Relaxed structures from a DFT study of interstitial H in amorphous In-Ga-Zn oxide (In:Ga:Zn = 2:1:2)

They can include metastable forms and reference structures, such as a clean host or a free molecule. Learned potentials proposed many of the starting structures, and made any amorphous part.

A periodic cell (Ga14HIn28O91Zn28, charge -1), relaxed in r2SCAN:
162
Lattice="12.618 0 0 0 12.618 0 0 0 12.618" pbc="T T T"
O 8.607 6.722 0.007
In 1.718 9.31 -0.001
O 4.157 10.444 0.023
Zn 5.825 4.249 0.298
Ga 6.855 7.219 0.294
O 7.707 3.641 0.729
O 11.396 5.926 0.707
In 10.727 7.978 0.695
O 9.529 9.839 0.743
O 4.345 3.131 0.824
In 9.512 4.899 0.761
O 3.017 7.894 0.871
O 12.291 12.582 0.918
O 5.629 6.019 1.115
Zn 5.296 1.551 1.222
O 12.403 9.304 1.164
O 6.537 8.703 1.311
Ga 8.315 0.408 1.443
O 1.399 5.158 1.403
O 7.164 11.529 1.37
O 1.805 1.966 1.65
In 10.993 11.168 1.571
Ga 7.904 9.861 1.665
Zn 2.772 3.682 1.802
In 4.292 9.365 1.821
Zn 12.411 1.598 2.034
O 2.255 10.508 2.022
O 7.023 1.471 2.207
O 11.355 3.163 2.311
Zn 12.304 4.881 2.275
Zn 2.454 6.604 2.347
O 9.72 0.011 2.508
In 2.252 0.004 2.594
O 4.418 0.442 2.557
Ga 7.641 3.242 2.593
O 10.243 7.679 2.719
O 8.885 4.878 2.751
Zn 5.988 11.9 2.955
Zn 5.369 5.575 3.135
In 0.768 9.457 3.128
O 3.432 4.936 3.191
O 3.996 7.749 3.316
O 8.466 9.728 3.411
O 5.268 10.161 3.482
O 0.447 0.488 3.577
O 6.248 3.868 3.577
O 1.157 7.447 3.611
O 11.527 10.511 3.564
Ga 9.708 6.212 3.658
Zn 10.506 3.347 4.014
O 11.338 5.401 4.008
O 8.653 2.529 4.116
Zn 8.937 0.556 4.226
Zn 4.428 1.381 4.271
O 6.312 6.817 4.315
In 10.244 9.013 4.33
Ga 5.417 8.491 4.396
O 7.276 12.052 4.531
O 3.047 12.535 4.704
Ga 2.863 4.383 4.853
Zn 2.885 7.518 5.001
O 1.266 10.292 5
Ga 7.796 10.345 4.999
In 12.046 12.079 5.027
O 1.054 4.473 5.143
In 0.072 6.469 5.236
O 3.232 2.641 5.277
O 9.184 7.013 5.264
In 7.112 3.221 5.471
O 10.157 0.294 5.668
O 5.687 1.602 5.731
O 6.791 9.014 5.684
In 3.218 10.737 5.74
Ga 7.407 6.804 5.797
O 11.549 8.3 5.838
O 4.123 8.83 5.79
Zn 2.084 1.073 5.891
H 5.429 4.101 5.864
O 3.529 5.763 5.908
O 10.732 3.33 5.965
O 9.361 10.053 6.003
Zn 6.285 12.456 6.189
O 1.524 7.466 6.414
O 0.258 1.142 6.461
O 7.945 4.966 6.453
In 0.116 3.432 6.676
In 0.596 9.342 6.838
Zn 5.2 5.433 6.858
O 4.934 11.243 6.858
Zn 9.894 1.877 6.986
In 9.976 5.139 7.003
O 11.942 11.153 6.999
O 12.07 5.518 7.123
In 4.429 2.605 7.235
O 6.248 6.989 7.237
Zn 5.46 9.239 7.178
Zn 9.591 11.638 7.241
O 7.977 2.256 7.307
Zn 2.489 6.047 7.533
O 7.599 11.999 7.53
In 10.223 8.739 7.577
O 2.215 10.388 7.637
O 3.032 1.013 7.673
Ga 12.255 0.132 7.96
O 2.774 3.828 8.083
O 5.533 4.107 8.332
O 10.464 0.486 8.405
O 10.087 6.821 8.358
Zn 4.374 12.311 8.361
Ga 7.425 1.003 8.614
O 0.02 2.773 8.621
O 12.184 8.506 8.612
O 5.551 1.223 8.722
O 9.807 3.893 8.691
Ga 12.176 6.558 8.711
In 7.657 4.06 8.763
O 9.339 10.031 8.881
O 1.373 6.353 9.037
O 4.003 6.563 9.043
O 6.006 9.2 9.005
Zn 7.498 10.607 9.068
In 1.872 2.025 9.159
O 0.832 0.032 9.36
In 6.051 7.069 9.366
In 2.154 10.781 9.623
O 7.721 5.932 9.731
In 3.791 4.583 9.872
O 8.16 12.528 9.933
O 7.486 2.436 10.081
O 4.084 11.482 10.062
In 11.396 3.435 10.234
Ga 2.425 7.265 10.234
Ga 9.924 0.242 10.336
O 11.664 5.655 10.289
In 9.61 6.287 10.498
O 3.054 8.959 10.515
In 5.408 2.199 10.65
O 3.28 2.561 10.584
Zn 12.147 8.907 10.551
O 11.161 1.458 10.937
In 5.141 9.677 10.939
O 5.528 4.266 11.029
Zn 9.343 9.945 11.056
O 7.267 10.311 11.141
O 0.721 10.419 11.112
O 10.696 11.383 11.114
O 10.42 8.235 11.191
O 2.829 5.786 11.394
O 0.622 3.515 11.474
O 9.726 4.142 11.469
O 0.841 7.638 11.473
O 5.663 7.574 11.458
In 12.593 12.469 11.481
Zn 8.493 2.627 11.743
Zn 7.149 12.163 11.717
O 2.029 0.361 11.849
Zn 3.78 12.254 11.926
O 5.505 0.64 12.043
In 0.608 5.549 12.011
O 8.637 0.792 12.329
Zn 1.955 2.269 12.253
Zn 4.154 6.617 12.513

A periodic cell (Ga14HIn28O91Zn28, charge -1), relaxed in HSE06:
162
Lattice="12.618 0 0 0 12.618 0 0 0 12.618" pbc="T T T"
O 4.159 10.432 0.012
Zn 5.824 4.252 0.3
Ga 6.843 7.226 0.276
O 7.705 3.65 0.742
In 9.478 4.938 0.746
O 11.384 5.929 0.706
In 10.749 7.986 0.69
O 9.553 9.852 0.742
O 4.36 3.13 0.851
O 3.001 7.904 0.867
O 12.237 12.575 0.89
O 5.62 6.029 1.097
Zn 5.303 1.542 1.237
O 12.422 9.292 1.172
O 6.556 8.708 1.287
Ga 8.319 0.401 1.448
O 1.399 5.16 1.405
O 7.174 11.527 1.372
In 10.995 11.164 1.605
O 1.827 1.935 1.664
Ga 7.917 9.86 1.65
Zn 2.775 3.672 1.816
In 4.271 9.369 1.81
Zn 12.434 1.565 2.039
O 2.259 10.519 2.034
O 7.043 1.475 2.214
Zn 12.293 4.863 2.265
O 11.408 3.132 2.371
Zn 2.439 6.606 2.36
O 9.715 12.614 2.516
O 4.431 0.445 2.591
Ga 7.652 3.243 2.603
In 2.283 12.611 2.636
O 8.926 4.862 2.745
O 10.251 7.68 2.698
Zn 5.995 11.882 2.951
Zn 5.362 5.564 3.132
In 0.786 9.454 3.132
O 3.419 4.93 3.212
O 3.967 7.769 3.309
O 8.487 9.738 3.392
O 5.276 10.141 3.442
O 0.454 0.425 3.569
O 6.271 3.879 3.585
Ga 9.721 6.218 3.646
O 1.145 7.45 3.625
O 11.539 10.484 3.57
Zn 10.501 3.359 4.03
O 11.341 5.41 4.02
O 8.649 2.532 4.138
Zn 8.914 0.554 4.216
Zn 4.438 1.389 4.302
O 6.277 6.824 4.313
In 10.24 8.996 4.322
Ga 5.394 8.496 4.382
O 7.266 12.036 4.54
O 3.049 12.533 4.732
Ga 2.864 4.39 4.88
Zn 2.879 7.526 5.012
O 1.286 10.26 5.002
Ga 7.803 10.33 4.975
In 12.036 12.064 5.016
O 1.062 4.478 5.202
In 0.064 6.465 5.246
O 9.156 7.073 5.198
O 3.242 2.65 5.292
In 7.117 3.244 5.485
O 10.155 0.265 5.642
O 6.777 9.022 5.658
O 5.704 1.617 5.755
Ga 7.406 6.816 5.765
O 11.54 8.296 5.835
O 4.115 8.85 5.781
In 3.201 10.742 5.773
Zn 2.092 1.094 5.905
H 5.424 4.102 5.857
O 3.538 5.77 5.917
O 10.722 3.329 5.998
O 9.357 10.037 5.989
Zn 6.284 12.454 6.194
O 7.975 4.994 6.392
O 1.509 7.456 6.417
O 0.262 1.161 6.468
In 0.089 3.439 6.697
In 0.589 9.326 6.826
Zn 9.879 1.826 6.927
Zn 5.212 5.45 6.87
O 4.921 11.252 6.866
O 11.966 11.15 6.963
In 9.956 5.114 7.051
O 12.036 5.522 7.127
In 4.446 2.616 7.247
O 6.278 6.997 7.231
Zn 5.47 9.249 7.161
Zn 9.577 11.614 7.238
O 7.996 2.28 7.333
Zn 2.492 6.041 7.537
O 7.594 12.02 7.541
In 10.217 8.725 7.56
O 2.187 10.377 7.644
O 3.044 1.033 7.68
Ga 12.277 0.11 7.937
O 2.812 3.83 8.1
O 5.561 4.108 8.324
O 10.064 6.83 8.349
O 10.489 0.474 8.364
Zn 4.375 12.325 8.37
Ga 7.426 1.022 8.623
O 0.05 2.827 8.646
O 12.17 8.498 8.601
O 5.553 1.231 8.739
Ga 12.174 6.556 8.709
O 9.774 3.959 8.769
In 7.64 4.059 8.829
O 9.338 10.031 8.84
O 1.369 6.363 9.03
O 4.018 6.548 9.043
O 5.997 9.204 9
In 1.878 2.025 9.148
Zn 7.501 10.614 9.065
O 0.839 0.028 9.341
In 6.052 7.087 9.351
In 2.151 10.763 9.622
O 7.706 5.947 9.744
In 3.794 4.582 9.88
O 8.191 12.556 9.925
O 7.464 2.433 10.114
O 4.065 11.47 10.055
Ga 2.422 7.258 10.227
Ga 9.965 0.232 10.264
In 11.406 3.442 10.263
O 11.657 5.664 10.285
In 9.61 6.275 10.476
O 3.052 8.948 10.501
Zn 12.138 8.903 10.537
O 3.263 2.56 10.582
In 5.386 2.188 10.663
O 11.173 1.448 10.901
In 5.137 9.68 10.93
O 5.509 4.241 11.03
Zn 9.353 9.953 11.045
O 10.725 11.371 11.033
O 7.262 10.336 11.115
O 0.733 10.406 11.109
O 10.413 8.23 11.197
O 2.829 5.791 11.384
O 5.659 7.589 11.442
O 0.596 3.532 11.517
O 9.739 4.134 11.496
O 0.834 7.628 11.469
In 12.588 12.453 11.472
Zn 7.166 12.187 11.706
O 2.007 0.358 11.834
Zn 8.504 2.618 11.762
Zn 3.762 12.241 11.917
O 5.489 0.639 12.044
In 0.605 5.556 12.027
O 8.637 0.79 12.346
Zn 1.931 2.256 12.256
Zn 4.148 6.643 12.499
O 8.587 6.722 12.6
In 1.695 9.288 12.612

A periodic cell (Ga14HIn28O91Zn28, charge -1), relaxed in r2SCAN:
162
Lattice="12.618 0 0 0 12.618 0 0 0 12.618" pbc="T T T"
O 8.633 6.65 0.008
O 4.253 10.388 0.042
In 1.574 9.277 0.099
Zn 5.83 4.233 0.237
Ga 6.906 7.201 0.325
O 11.35 5.899 0.724
In 10.638 7.946 0.688
O 9.463 9.856 0.721
O 4.33 3.132 0.755
O 7.669 3.602 0.77
In 9.539 4.779 0.805
O 2.979 7.912 0.89
O 12.296 12.554 0.973
O 5.656 5.995 1.093
O 12.281 9.305 1.178
Zn 5.096 1.493 1.308
O 6.562 8.678 1.34
O 1.309 5.128 1.374
O 7.128 11.573 1.396
Ga 8.196 0.512 1.499
O 1.613 2.156 1.552
In 10.885 11.187 1.595
Ga 7.864 9.9 1.697
In 1.946 0.011 1.9
Zn 2.83 3.699 1.883
In 4.255 9.405 1.863
O 2.149 10.443 1.911
Zn 12.304 1.671 2.141
O 6.837 1.504 2.294
O 11.192 3.217 2.265
Zn 2.316 6.629 2.282
Zn 12.319 4.849 2.409
O 9.67 0.108 2.485
O 4.148 0.215 2.489
Ga 7.504 3.301 2.673
O 10.165 7.71 2.7
O 8.771 4.907 2.761
Zn 5.946 11.968 2.975
O 3.384 5.208 3.105
In 0.697 9.496 3.145
Zn 5.283 5.79 3.151
O 4.065 7.823 3.346
O 8.473 9.845 3.431
O 0.555 0.46 3.497
O 5.253 10.235 3.49
H 4.723 3.206 3.625
Ga 9.61 6.253 3.639
O 1.112 7.509 3.569
O 11.474 10.538 3.57
O 3.798 2.824 3.71
O 6.169 3.991 3.756
Zn 10.377 3.392 4.012
O 8.557 2.546 4.139
O 11.203 5.415 4.054
Zn 8.959 0.588 4.256
Zn 4.005 0.979 4.326
O 6.316 6.89 4.375
In 10.207 9.011 4.35
Ga 5.433 8.597 4.46
O 7.26 12.143 4.57
Ga 2.828 4.219 4.685
O 0.987 4.524 4.703
Zn 2.968 7.468 4.981
O 1.244 10.371 4.988
Ga 7.798 10.433 5.036
In 12.152 12.048 5.018
In 0.1 6.453 5.167
O 9.157 7.144 5.209
O 10.233 0.265 5.633
In 7.021 3.156 5.592
O 5.439 1.616 5.693
O 6.73 9.176 5.723
In 3.224 10.923 5.731
Ga 7.469 6.694 5.795
O 11.591 8.276 5.813
O 4.063 8.929 5.808
O 10.909 3.218 5.894
O 3.542 5.55 5.862
Zn 2.232 0.783 6.014
O 2.457 2.766 5.955
O 9.358 10.042 6.033
Zn 6.249 12.533 6.218
O 8.157 4.92 6.322
In 0.37 3.279 6.415
O 1.601 7.396 6.371
O 0.348 0.875 6.469
In 0.657 9.283 6.807
In 10.182 5.025 6.924
O 4.951 11.291 6.947
Zn 10.034 1.845 6.989
Zn 5.053 5.664 7.047
O 12.268 5.43 7.073
O 11.909 11.009 7.06
O 8.08 2.143 7.248
Zn 5.423 9.324 7.203
Zn 9.634 11.638 7.182
In 4.263 2.543 7.278
O 6.413 6.998 7.25
O 5.877 3.92 7.362
Zn 2.48 5.92 7.512
O 7.618 11.984 7.53
In 10.277 8.714 7.577
O 2.197 10.414 7.627
O 2.996 0.936 7.896
Ga 12.332 12.587 7.994
O 2.898 3.843 8.342
O 10.207 6.728 8.287
O 10.537 0.411 8.395
O 0.036 2.751 8.444
Zn 4.404 12.306 8.471
Ga 7.463 0.99 8.612
O 9.882 3.776 8.595
In 7.745 4.024 8.59
O 12.251 8.447 8.618
O 5.579 1.242 8.736
Ga 12.231 6.497 8.667
O 4.277 6.258 8.869
O 9.331 9.912 8.933
O 6.008 9.18 9.017
Zn 7.521 10.589 9.036
O 1.45 6.335 9.053
In 1.803 2.087 9.235
In 6.163 7.067 9.38
O 0.843 12.614 9.486
In 2.177 10.7 9.625
O 7.786 5.83 9.669
O 7.493 2.485 10.007
O 8.208 12.552 9.951
In 11.423 3.37 10.113
In 3.66 4.589 10.104
O 4.072 11.439 10.133
Ga 9.993 0.192 10.267
O 11.702 5.595 10.255
Ga 2.226 7.309 10.369
O 3.094 8.882 10.434
In 9.648 6.219 10.498
Zn 12.074 8.932 10.528
In 5.419 2.138 10.677
O 3.264 2.419 10.704
O 11.193 1.424 10.927
O 5.531 4.219 10.911
In 5.179 9.635 10.955
Zn 9.312 9.917 11.064
O 7.274 10.327 11.12
O 0.735 10.371 11.123
O 10.715 11.343 11.118
O 10.39 8.192 11.18
O 0.713 3.483 11.265
O 9.768 4.099 11.456
O 2.816 5.883 11.475
O 5.725 7.544 11.46
O 0.734 7.618 11.527
In 12.595 12.417 11.523
Zn 8.496 2.623 11.687
Zn 7.189 12.155 11.75
Zn 3.865 12.184 11.976
O 5.53 0.628 12.09
In 0.484 5.467 12.051
O 2.079 0.2 12.302
Zn 1.999 2.297 12.269
O 8.574 0.846 12.388
Zn 4.187 6.707 12.569

A periodic cell (Ga14HIn28O91Zn28, charge -1), relaxed in HSE06:
162
Lattice="12.618 0 0 0 12.618 0 0 0 12.618" pbc="T T T"
O 4.282 10.376 0.033
In 1.534 9.263 0.121
Zn 5.809 4.237 0.246
Ga 6.887 7.212 0.302
O 11.314 5.904 0.722
In 10.633 7.957 0.683
O 9.483 9.871 0.723
O 4.329 3.131 0.785
O 7.653 3.62 0.779
In 9.471 4.838 0.773
O 2.959 7.918 0.88
O 12.281 12.529 0.96
O 5.641 6.013 1.075
O 12.28 9.287 1.199
Zn 5.117 1.494 1.309
O 6.581 8.685 1.314
O 1.288 5.145 1.379
O 7.143 11.575 1.385
Ga 8.205 0.509 1.492
O 1.629 2.136 1.569
In 10.89 11.182 1.626
Ga 7.874 9.903 1.683
In 4.242 9.398 1.845
In 1.965 0 1.9
Zn 2.83 3.688 1.914
O 2.143 10.435 1.906
Zn 12.329 1.637 2.154
O 6.863 1.51 2.291
O 11.239 3.174 2.332
Zn 2.301 6.629 2.289
Zn 12.281 4.837 2.38
O 9.668 0.094 2.482
O 4.158 0.221 2.497
Ga 7.518 3.301 2.683
O 10.161 7.709 2.687
O 8.799 4.897 2.752
Zn 5.951 11.946 2.957
O 3.366 5.207 3.126
Zn 5.271 5.788 3.147
In 0.706 9.502 3.158
O 4.056 7.827 3.327
O 8.489 9.85 3.413
O 5.272 10.208 3.441
O 0.574 0.398 3.49
Ga 9.627 6.249 3.63
O 1.119 7.525 3.593
O 11.481 10.52 3.58
H 4.728 3.224 3.657
O 3.81 2.847 3.751
O 6.19 3.991 3.769
Zn 10.392 3.391 4.041
O 11.217 5.426 4.054
Zn 8.946 0.575 4.244
O 8.564 2.544 4.157
Zn 4.027 0.994 4.329
In 10.204 9 4.341
O 6.295 6.889 4.377
Ga 5.42 8.598 4.441
O 7.253 12.124 4.569
Ga 2.829 4.235 4.723
O 0.997 4.543 4.779
Zn 2.953 7.485 4.97
O 1.24 10.365 4.997
Ga 7.801 10.414 5.013
In 12.16 12.033 5.024
In 0.094 6.457 5.179
O 9.138 7.156 5.171
O 10.233 0.23 5.611
In 7.041 3.158 5.603
O 5.46 1.619 5.708
O 6.715 9.181 5.698
Ga 7.469 6.687 5.776
O 11.58 8.273 5.811
O 4.051 8.95 5.784
In 3.208 10.93 5.755
O 10.921 3.221 5.932
O 3.552 5.569 5.878
Zn 2.215 0.796 6.031
O 2.46 2.769 5.977
O 9.35 10.02 6.018
Zn 6.252 12.521 6.22
O 8.177 4.925 6.308
O 1.588 7.413 6.372
O 0.333 0.874 6.479
In 0.377 3.305 6.453
In 0.645 9.282 6.804
Zn 10.04 1.789 6.931
In 10.175 5.007 6.966
Zn 5.078 5.641 7.046
O 11.913 11 7.046
O 4.946 11.288 6.952
O 12.24 5.448 7.081
O 6.428 6.992 7.239
Zn 5.424 9.329 7.182
Zn 9.633 11.607 7.189
O 8.108 2.157 7.267
In 4.279 2.534 7.277
O 5.902 3.903 7.36
Zn 2.513 5.998 7.521
O 7.618 12 7.541
In 10.272 8.699 7.561
O 2.173 10.413 7.635
O 3.01 0.934 7.897
Ga 12.345 12.561 7.992
O 10.188 6.74 8.287
O 10.557 0.403 8.371
O 2.942 3.813 8.358
O 0.073 2.792 8.475
Zn 4.41 12.304 8.477
Ga 7.469 1.005 8.62
In 7.743 4.022 8.612
O 12.239 8.444 8.613
O 5.583 1.24 8.745
O 9.87 3.842 8.666
Ga 12.23 6.5 8.669
O 4.293 6.244 8.853
O 9.338 9.926 8.889
O 6.004 9.174 9.005
Zn 7.522 10.589 9.024
O 1.45 6.346 9.051
In 1.826 2.069 9.217
In 6.161 7.075 9.357
O 0.847 12.598 9.484
In 2.18 10.673 9.629
O 7.769 5.836 9.668
O 8.239 12.583 9.947
O 7.466 2.496 10.016
In 11.434 3.377 10.139
In 3.654 4.596 10.1
O 4.059 11.423 10.129
Ga 10.025 0.192 10.23
O 11.695 5.61 10.256
Ga 2.205 7.31 10.383
O 3.097 8.865 10.405
In 9.646 6.209 10.463
Zn 12.06 8.937 10.52
In 5.39 2.137 10.671
O 3.232 2.415 10.715
O 11.216 1.415 10.906
O 5.497 4.198 10.921
In 5.181 9.635 10.938
Zn 9.318 9.927 11.039
O 7.273 10.35 11.086
O 0.75 10.356 11.131
O 10.742 11.333 11.059
O 10.376 8.19 11.18
O 0.668 3.51 11.325
O 5.719 7.556 11.435
O 9.764 4.108 11.469
O 2.815 5.885 11.46
O 0.72 7.613 11.536
In 12.598 12.399 11.521
Zn 8.485 2.633 11.69
Zn 7.2 12.179 11.732
Zn 3.861 12.168 11.972
O 5.519 0.636 12.077
In 0.456 5.478 12.071
O 2.073 0.187 12.318
Zn 1.971 2.298 12.278
O 8.574 0.859 12.391
Zn 4.177 6.73 12.548
O 8.607 6.665 12.597

A periodic cell (Ga14In28O91Zn28), relaxed in r2SCAN:
161
Lattice="12.618 0 0 0 12.618 0 0 0 12.618" pbc="T T T"
Zn 4.182 6.72 0.007
O 8.632 6.682 0.092
In 1.549 9.272 0.11
O 4.349 10.424 0.11
Zn 5.777 4.207 0.257
Ga 6.901 7.203 0.448
In 10.599 7.981 0.717
O 9.429 9.897 0.75
O 4.255 3.124 0.799
O 7.647 3.621 0.798
O 11.341 5.957 0.753
In 9.546 4.781 0.861
O 2.962 7.929 0.93
O 12.274 -0.001 1.027
Zn 5.1 1.444 1.122
O 5.643 5.968 1.145
O 12.245 9.367 1.198
O 1.298 5.137 1.435
Zn 12.118 1.886 1.535
O 1.442 2.146 1.452
O 6.548 8.667 1.51
O 7.017 11.559 1.532
Ga 8.084 0.48 1.575
In 10.87 11.208 1.632
Ga 7.853 9.926 1.754
In 2.022 0.083 1.886
Zn 2.726 3.677 1.924
In 4.2 9.434 1.924
O 2.146 10.478 1.881
O 11.064 3.327 2.148
O 6.745 1.561 2.339
Zn 2.324 6.634 2.323
Zn 12.266 4.979 2.412
O 9.626 0.12 2.487
O 4.187 0.353 2.487
Ga 7.528 3.336 2.687
O 10.16 7.748 2.742
O 8.678 4.98 2.795
Zn 5.772 11.915 3.071
O 3.397 5.219 3.164
Zn 5.293 5.676 3.188
In 0.749 9.516 3.157
O 4.047 7.825 3.374
O 1.037 7.501 3.54
O 8.536 9.918 3.463
O 11.567 10.606 3.624
O 1.006 0.283 3.748
Zn 4.931 2.06 3.712
O 3.135 2.688 3.657
Ga 9.565 6.298 3.674
O 4.932 10.284 3.745
O 6.094 3.83 3.784
Zn 10.395 3.434 4.012
O 11.156 5.421 4.043
O 8.581 2.564 4.135
Zn 8.946 0.585 4.267
O 6.326 6.796 4.399
In 10.252 9.059 4.371
Ga 5.446 8.5 4.471
O 7.231 12.14 4.565
Ga 2.771 4.255 4.702
Zn 1.969 1.507 4.751
O 0.925 4.539 4.765
Zn 3.011 7.309 5.013
O 1.444 10.282 5.016
Ga 7.833 10.464 5.076
In 12.191 12.076 5.097
In 0.066 6.458 5.181
O 9.163 7.176 5.26
O 10.21 0.213 5.635
O 5.49 1.695 5.604
In 7.101 3.186 5.667
O 6.786 9.131 5.659
Ga 7.479 6.705 5.838
O 11.606 8.294 5.831
In 3.343 10.502 5.774
O 10.876 3.25 5.913
O 3.571 5.51 5.913
O 4.212 8.597 5.96
O 2.413 2.839 6.05
O 9.387 10.046 6.064
Zn 6.222 12.579 6.187
O 0.267 1.018 6.42
O 8.158 4.94 6.363
O 1.6 7.353 6.36
In 0.328 3.303 6.526
In 0.673 9.245 6.847
O 4.918 11.283 6.797
Zn 10.076 1.783 6.931
In 10.17 5.018 6.999
O 12.056 11.05 7.033
O 12.249 5.443 7.125
Zn 5.067 5.64 7.137
In 4.229 2.491 7.203
Zn 5.601 9.088 7.24
O 8.145 2.135 7.272
O 6.438 7.01 7.316
Zn 9.649 11.601 7.268
O 5.883 3.882 7.414
Zn 2.464 5.874 7.535
O 7.586 11.957 7.517
In 10.254 8.679 7.588
O 2.308 10.215 7.676
Ga 12.417 0.049 7.949
O 3.065 0.883 7.856
O 10.177 6.733 8.333
O 10.599 0.399 8.392
O 2.927 3.852 8.355
Zn 4.406 12.244 8.407
O 0.065 2.745 8.547
Ga 7.501 0.965 8.601
O 12.23 8.449 8.635
O 5.628 1.172 8.677
O 9.885 3.816 8.69
In 7.751 4.008 8.662
Ga 12.233 6.505 8.716
O 4.298 6.267 8.937
O 9.389 10.001 8.897
In 1.885 2.002 9.134
O 1.463 6.361 9.076
O 6.066 9.161 9.074
Zn 7.543 10.586 9.059
In 6.172 7.036 9.488
O 0.886 12.586 9.472
In 2.203 10.679 9.634
O 7.785 5.806 9.75
O 8.287 12.559 9.942
O 7.493 2.452 10.035
In 3.637 4.585 10.136
O 4.116 11.402 10.109
Ga 10.076 0.18 10.24
In 11.447 3.379 10.188
O 11.7 5.62 10.299
Ga 2.245 7.315 10.402
In 9.652 6.21 10.548
O 3.105 8.889 10.547
Zn 12.051 8.952 10.542
In 5.405 2.123 10.57
O 3.251 2.406 10.686
O 5.512 4.187 10.933
O 11.23 1.407 10.997
In 5.205 9.637 11.003
Zn 9.316 9.947 11.109
O 0.743 10.372 11.125
O 7.304 10.354 11.143
O 10.364 8.217 11.2
O 10.747 11.34 11.152
O 0.653 3.533 11.397
O 9.769 4.089 11.517
O 2.819 5.89 11.517
O 0.726 7.633 11.542
In 0.021 12.394 11.537
O 5.747 7.567 11.557
Zn 8.467 2.628 11.738
Zn 7.226 12.196 11.693
Zn 3.868 12.15 11.943
O 5.531 0.618 11.997
In 0.483 5.512 12.101
Zn 2.024 2.33 12.224
O 2.096 0.184 12.296
O 8.49 0.857 12.476
